Relaxed surfaces of Bi2S3 (R-3m)

Miller indices refer to the conventional cell with roughly a = 4.0 Å, c = 27.9 Å. A slab's termination, or an adsorbate's site, needn't be the most stable one. Unless it was free, the lattice is the bulk crystal's, which may come from another functional.

A (0001) slab (2 Bi and 3 S atoms), relaxed in RPBE:
5
Lattice="4.0169 0 0 -2.0085 3.4788 0 0 0 21.0929" pbc="T T F"
S 0 0 7.148
Bi 2.008 1.16 8.625
S 0 2.319 10.546
Bi 0 0 12.468
S 2.008 1.16 13.945

A (0001) slab with H added as an adsorbate (6 Bi, 1 H and 9 S atoms, net moment 0.4 μB), relaxed in RPBE with the first 9 atoms held:
16
Lattice="0 6.9576 0 -6.0254 3.4788 0 0 0 21.0929" pbc="T T F"
S 0 0 5.898
S -2.008 3.479 5.898
S -4.017 6.958 5.898
Bi -2.008 1.16 7.375
Bi -4.017 4.638 7.375
Bi 0 4.638 7.375
S -4.017 2.319 9.296
S 0 2.319 9.296
S -2.008 5.798 9.296
Bi -4.02 6.966 11.081
Bi -2.012 3.438 11.239
Bi -0.003 6.917 11.234
S -6.016 8.056 12.635
S -2.023 8.054 12.635
S -4.019 4.176 13.15
H -4.022 3.026 13.884

A (0001) slab (6 Bi and 9 S atoms), relaxed in RPBE with the first 9 atoms held:
15
Lattice="0 6.9576 0 -6.0254 3.4788 0 0 0 21.0929" pbc="T T F"
S 0 0 5.898
S -2.008 3.479 5.898
S -4.017 6.958 5.898
Bi -2.008 1.16 7.375
Bi -4.017 4.638 7.375
Bi 0 4.638 7.375
S -4.017 2.319 9.296
S 0 2.319 9.296
S -2.008 5.798 9.296
Bi -0.01 0.005 11.226
Bi -2.017 3.483 11.214
Bi -4.027 6.962 11.227
S -2.008 1.166 12.698
S -4.019 4.639 12.7
S -0.005 4.635 12.698
